Relaxed point defects in ZnCd3Te4 (I-42m)

Each is one defect in a periodic cell, named by the atoms that it adds and removes. Nearby atoms may have rearranged, and its site needn't be the most stable one. Unless it was free, the lattice is the bulk crystal's, which may come from another functional.

One interstitial H atom (Cd18HTe24Zn6, charge +1), relaxed in r2SCAN+rVV10:
49
Lattice="3.2041 -9.6123 -6.3957 3.2041 9.6123 -6.3957 9.6123 -3.2041 6.3957" pbc="T T T"
Cd 6.409 -3.234 -9.596
Te 7.831 1.406 -8.199
Te 4.689 -1.723 -7.963
Te 8.098 -4.726 -7.93
Te 11.129 -1.692 -7.886
Te 4.725 4.724 -7.896
H 8.795 2.266 -7.11
Cd 6.408 -6.412 -6.428
Zn 3.202 -3.211 -6.386
Zn 9.598 -3.224 -6.378
Cd 6.273 -0.131 -6.295
Te 8.104 -8.063 -4.877
Te 4.771 -4.704 -4.877
Te 11.128 -4.731 -4.861
Te 8.109 -1.675 -4.853
Te 14.478 -1.696 -4.878
Te 4.727 1.697 -4.851
Te 4.706 8.052 -4.896
Te 11.173 1.654 -4.828
Te 8.049 4.764 -4.826
Cd 6.53 -9.752 -3.33
Cd 3.095 -6.277 -3.316
Cd 9.657 -6.44 -3.195
Cd 6.388 -3.153 -3.193
Cd 12.797 -3.205 -3.205
Cd 3.186 0.014 -3.203
Cd 9.581 0.012 -3.159
Cd 6.409 3.167 -3.156
Te 7.977 -4.837 -1.577
Te 11.321 -7.944 -1.529
Te 4.885 -1.487 -1.537
Te 11.311 -1.504 -1.548
Te 1.517 1.52 -1.529
Te 7.94 1.527 -1.489
Te 11.296 4.889 -1.527
Cd 3.217 -3.178 -0.053
Cd 9.636 -9.61 -0.038
Cd 9.653 -3.161 0.004
Zn 6.41 0.001 0.017
Zn 12.805 -0.007 0.014
Cd 9.627 3.218 0.018
Zn 6.794 -6.007 0.368
Te 11.298 -4.886 1.524
Te 7.928 -1.528 1.532
Te 11.293 1.513 1.529
Cd 9.645 -6.385 3.23
Cd 6.42 -3.176 3.232
Cd 9.622 -0.012 3.186
Zn 9.614 -3.194 6.388

One interstitial H atom (Cd48HTe64Zn16, charge -1), loosely relaxed in r2SCAN+rVV10:
129
Lattice="0 -12.8163 -12.7914 -12.8163 0 -12.7914 12.8163 0 -12.7914" pbc="T T T"
Cd -0.014 -9.618 -35.16
Te 1.674 -11.15 -33.508
Zn -3.199 -9.628 -31.982
Zn 3.198 -9.626 -31.969
Cd 6.387 -12.814 -31.948
Cd 0.007 -6.43 -31.946
Te -1.696 -11.154 -30.435
Te 4.721 -11.126 -30.428
Te 1.694 -8.102 -30.431
Cd 3.188 -12.814 -28.781
Cd 9.592 -12.812 -28.773
Cd 0.002 -9.629 -28.779
Cd -3.205 -6.417 -28.785
Cd 0.001 -3.223 -28.774
Cd 6.281 -9.534 -28.683
Cd 3.281 -6.536 -28.691
Te -4.889 -11.295 -27.129
Te 1.52 -11.298 -27.107
Te 7.903 -11.295 -27.137
Te -1.53 -7.942 -27.117
Te 1.522 -4.913 -27.142
Te 5.009 -7.804 -26.953
Cd 3.264 -9.549 -25.7
Zn -6.413 -12.809 -25.587
Zn 6.398 -12.811 -25.584
Cd -9.618 -9.626 -25.58
Cd -3.209 -9.625 -25.577
Cd 9.609 -9.642 -25.6
Zn 0.006 -6.414 -25.586
Cd -3.209 -3.207 -25.572
Cd 3.17 -3.202 -25.605
Te -7.943 -11.301 -24.053
Te -1.522 -11.307 -24.057
Te 4.852 -11.301 -24.075
Te 11.296 -11.304 -24.053
Te 1.515 -7.961 -24.075
Te -4.895 -7.937 -24.054
Te -1.526 -4.895 -24.055
Te 1.511 -1.517 -24.054
Te 7.936 -8.025 -24.042
Te 4.787 -4.878 -24.046
Cd -6.419 -9.621 -22.38
Cd -0.004 -9.614 -22.398
Cd 6.368 -9.645 -22.384
Cd -9.619 -6.423 -22.377
Cd -3.208 -6.414 -22.381
Cd 3.171 -6.44 -22.385
Cd 9.584 -6.434 -22.406
Cd -6.414 -3.21 -22.381
Cd -0.003 -3.21 -22.387
Cd 6.4 -3.238 -22.422
Cd 3.207 -0.019 -22.368
Te -4.742 -11.149 -20.718
Te 1.666 -11.15 -20.726
Te 8.077 -11.145 -20.72
Te -8.091 -8.095 -20.71
Te -1.689 -8.101 -20.72
Te 4.722 -8.092 -20.714
Te 11.141 -8.091 -20.698
Te -4.743 -4.744 -20.718
Te 1.672 -4.734 -20.719
Te 8.082 -4.737 -20.705
Te -1.685 -1.686 -20.723
Te 4.738 -1.683 -20.707
Zn -3.229 -9.619 -19.191
Zn 3.194 -9.623 -19.204
Cd -0.007 -6.414 -19.186
Cd 6.413 -6.405 -19.179
Zn -9.618 -3.231 -19.192
Zn -3.213 -3.215 -19.197
Zn 3.201 -3.2 -19.195
Zn 9.598 -3.22 -19.192
Cd -6.414 -0.01 -19.184
Cd -0.004 -0.009 -19.169
Cd -6.414 -6.416 -19.145
Te -1.694 -11.142 -17.665
Te 4.715 -11.138 -17.664
Te 1.678 -8.104 -17.664
Te 8.091 -8.104 -17.661
Te -1.681 -4.729 -17.668
Te 4.717 -4.728 -17.659
Te 11.129 -4.727 -17.658
Te -4.728 -1.686 -17.668
Te 8.091 -1.689 -17.656
Te -4.756 -8.142 -17.647
Te -8.138 -4.757 -17.649
Te 1.672 -1.702 -17.648
Cd -0.011 -9.621 -15.993
Cd 6.405 -9.619 -15.997
Cd -3.195 -6.453 -16.032
Cd 3.197 -6.412 -15.998
Cd -6.451 -3.199 -16.028
Cd -0.031 -3.197 -15.965
Cd 6.401 -3.204 -15.99
Cd -3.195 -0.039 -15.964
Te -4.873 -4.877 -14.458
Te 1.515 -11.304 -14.332
Te -1.523 -7.941 -14.325
Te 4.876 -7.941 -14.332
Te 1.52 -4.895 -14.333
Te 7.927 -4.891 -14.328
Te -1.554 -1.56 -14.278
Te -7.938 -1.523 -14.327
Te 4.873 -1.532 -14.324
Te 11.284 -1.531 -14.331
Zn 0.011 -6.425 -12.79
Zn 6.402 -6.416 -12.799
Cd 3.19 -3.212 -12.784
Zn -0.014 -0.016 -12.814
Zn 12.804 -0.01 -12.796
Cd -3.288 -3.298 -12.731
Zn -5.611 -5.609 -12.03
Te 1.523 -7.953 -11.259
Te -1.484 -4.922 -11.255
Te 4.881 -4.898 -11.261
Te -4.907 -1.483 -11.261
Te 1.51 -1.526 -11.264
Te 7.92 -1.526 -11.262
H -4.665 -4.66 -11.116
Cd -0.002 -3.222 -9.599
Cd -3.215 0.001 -9.597
Cd 3.2 -0.005 -9.606
Cd 9.604 -0.003 -9.593
Te 1.669 -4.746 -7.927
Te -1.692 -1.695 -7.939
Te 4.715 -1.69 -7.929
Cd -0.015 -0.016 -6.394
Te 1.676 -1.696 -4.874
Cd 3.196 -0.012 -3.205

One interstitial H atom (Cd48HTe64Zn16, atomic moments summing to 0.6 μB), relaxed in r2SCAN+rVV10:
129
Lattice="0 -12.8163 -12.7914 -12.8163 0 -12.7914 12.8163 0 -12.7914" pbc="T T T"
Te 1.258 -11.562 -33.908
H 2.425 -10.411 -32.757
Te -1.679 -11.124 -30.438
Te 4.789 -11.119 -30.379
Te 1.7 -8.031 -30.382
Cd -3.202 -12.814 -28.774
Cd 3.205 -12.795 -28.775
Cd 0.022 -9.609 -28.771
Te -4.886 -11.29 -27.121
Te 1.529 -11.289 -27.101
Te 7.928 -11.32 -27.117
Te -1.533 -7.941 -27.127
Te 4.896 -7.921 -27.089
Te 1.498 -4.893 -27.119
Zn -6.403 -12.81 -25.588
Cd -3.204 -9.615 -25.575
Cd 3.211 -9.607 -25.563
Zn -0.015 -6.424 -25.592
Zn 6.419 -6.405 -25.559
Te -7.923 -11.286 -24.056
Te -1.517 -11.294 -24.053
Te 4.893 -11.299 -24.052
Te 11.222 -11.326 -24.14
Te -4.896 -7.934 -24.066
Te 1.518 -7.926 -24.053
Te -1.538 -4.903 -24.067
Te 1.491 -1.601 -24.143
Te 7.94 -7.925 -24.037
Te 4.893 -4.885 -24.041
Cd -3.2 -12.813 -22.382
Cd 3.207 -12.814 -22.381
Cd -6.402 -9.604 -22.37
Cd 0.002 -9.609 -22.384
Cd 6.411 -9.615 -22.382
Cd -9.603 -6.398 -22.369
Cd -3.211 -6.421 -22.391
Cd 3.201 -6.407 -22.381
Cd -0.011 -3.218 -22.405
Cd 6.408 -3.193 -22.371
Te -1.751 -1.751 -20.758
Te -4.721 -11.131 -20.718
Te 1.68 -11.136 -20.721
Te 8.092 -11.143 -20.721
Te -1.678 -8.085 -20.722
Te 4.728 -8.09 -20.724
Te 11.159 -8.09 -20.704
Te -8.03 -8.029 -20.711
Te -4.74 -4.739 -20.738
Te 1.665 -4.731 -20.726
Te 8.086 -4.731 -20.721
Te 4.723 -1.67 -20.706
Cd -6.409 -12.792 -19.173
Cd 0.004 -12.813 -19.174
Zn -3.2 -9.605 -19.188
Zn 3.204 -9.612 -19.194
Zn 9.615 -9.62 -19.195
Cd -12.783 -6.401 -19.171
Cd -6.38 -6.377 -19.15
Cd -0.008 -6.407 -19.171
Cd 6.405 -6.411 -19.177
Zn -3.238 -3.239 -19.201
Zn 3.187 -3.213 -19.2
Cd -6.4 0 -19.171
Cd -0.138 -0.138 -19.12
Zn -9.446 -9.448 -19.026
Te -1.682 -11.129 -17.659
Te 4.725 -11.133 -17.662
Te 1.682 -8.094 -17.663
Te 8.092 -8.098 -17.665
Te -1.683 -4.714 -17.658
Te 4.717 -4.727 -17.666
Te 11.133 -4.73 -17.674
Te -4.713 -1.684 -17.659
Te 1.692 -1.682 -17.651
Te 8.083 -1.688 -17.676
Te -4.703 -8.079 -17.644
Te -8.078 -4.7 -17.643
Cd 0 -9.61 -15.989
Cd 6.407 -9.612 -15.994
Cd -3.189 -6.389 -15.979
Cd 3.203 -6.41 -15.997
Cd 9.614 -6.409 -16.001
Cd -6.388 -3.188 -15.975
Cd 0.003 -3.2 -15.983
Cd 6.403 -3.205 -15.999
Cd -6.363 -9.581 -15.941
Cd -9.579 -6.363 -15.946
Te 11.274 -1.543 -14.357
Te 1.518 -11.3 -14.333
Te -1.516 -7.925 -14.327
Te 4.875 -7.94 -14.334
Te -4.88 -4.881 -14.312
Te 1.528 -4.885 -14.331
Te 7.926 -4.891 -14.341
Te -7.926 -1.516 -14.327
Te -1.524 -1.525 -14.321
Te 4.874 -1.533 -14.335
Cd -3.242 -9.594 -12.828
Cd 3.196 -9.622 -12.796
Zn 0.009 -6.402 -12.798
Zn 6.404 -6.412 -12.811
Cd -9.591 -3.247 -12.831
Cd -3.203 -3.203 -12.771
Cd 3.202 -3.205 -12.785
Cd 9.605 -3.211 -12.796
Zn 0 -0.001 -12.793
Zn 6.393 -0.016 -12.801
Zn 12.796 -0.021 -12.829
Te 1.535 -7.921 -11.264
Te -1.513 -4.889 -11.258
Te 4.884 -4.895 -11.275
Te -4.888 -1.516 -11.257
Te 1.526 -1.517 -11.262
Te 7.918 -1.534 -11.275
Cd -0.123 -9.573 -9.724
Cd -9.574 -0.132 -9.726
Cd -3.186 -6.408 -9.572
Cd 0.003 -3.197 -9.594
Cd 6.397 -3.209 -9.604
Cd 9.6 -0.006 -9.608
Te 1.689 -4.714 -7.929
Te -1.675 -1.676 -7.928
Te 4.738 -1.673 -7.931
Zn -3.203 -3.204 -6.406
Zn 3.219 -3.194 -6.4
Te 1.69 -1.683 -4.87
Cd 0 -3.211 -3.217
Cd -3.214 -0.004 -3.22
Cd 3.206 0.001 -3.201
